Relaxed surfaces of BaPdPt2 (C2/m)

Miller indices refer to the conventional cell with roughly a = 9.6 Å, b = 5.5 Å, c = 13.9 Å, beta = 103.3°. A slab's termination, or an adsorbate's site, needn't be the most stable one. Unless it was free, the lattice is the bulk crystal's, which may come from another functional.

A (001) slab (8 Ba, 8 Pd and 16 Pt atoms), relaxed in r2SCAN:
32
Lattice="5.4559 0 0 -0.0236 9.4362 0 0 0 29.1991" pbc="T T F"
Pd 2.701 1.605 8.082
Ba 2.711 4.794 8.525
Ba 5.416 9.351 8.472
Pt 2.693 9.432 10.248
Pt 1.345 2.376 10.27
Pt 4.073 2.375 10.259
Pt 5.435 4.764 10.282
Pt 1.313 7.053 10.275
Pt 4.088 7.054 10.297
Pd 5.422 3.141 12.427
Pd 2.679 7.899 12.435
Ba 5.441 0.003 12.507
Ba 2.703 4.73 12.52
Pt 2.728 0 14.6
Pd 1.36 2.358 14.598
Pt 4.09 2.353 14.598
Pt -0.012 4.718 14.6
Pt 1.342 7.084 14.601
Pd 4.073 7.079 14.601
Ba 2.729 4.706 16.679
Ba -0.009 9.434 16.692
Pd 2.753 1.537 16.764
Pd 0.01 6.295 16.772
Pt 1.344 2.382 18.902
Pt 4.119 2.383 18.924
Pt -0.003 4.672 18.917
Pt 1.359 7.061 18.941
Pt 4.087 7.061 18.929
Pt 2.739 0.005 18.951
Ba 0.016 0.085 20.727
Ba 2.722 4.642 20.674
Pd 2.731 7.831 21.118

A (001) slab (4 Ba, 4 Pd and 8 Pt atoms), relaxed in r2SCAN with the first 7 atoms held:
16
Lattice="5.4441 0 0 -2.722 4.7283 0 0 0 28.5049" pbc="T T F"
Pd 0 3.122 12.423
Ba 2.722 4.713 12.519
Pd 2.722 0 14.6
Pt -1.361 2.364 14.6
Pt 1.361 2.364 14.6
Ba 0 0.016 16.68
Pd 2.722 1.607 16.776
Pd 2.722 1.548 8.099
Ba 2.722 4.708 8.406
Pt 1.365 2.347 10.277
Pt 4.079 2.347 10.277
Pt 0 4.714 10.288
Pt 0 4.715 18.938
Pt -1.337 2.39 18.955
Pt 1.337 2.39 18.955
Ba 0 0.009 20.612
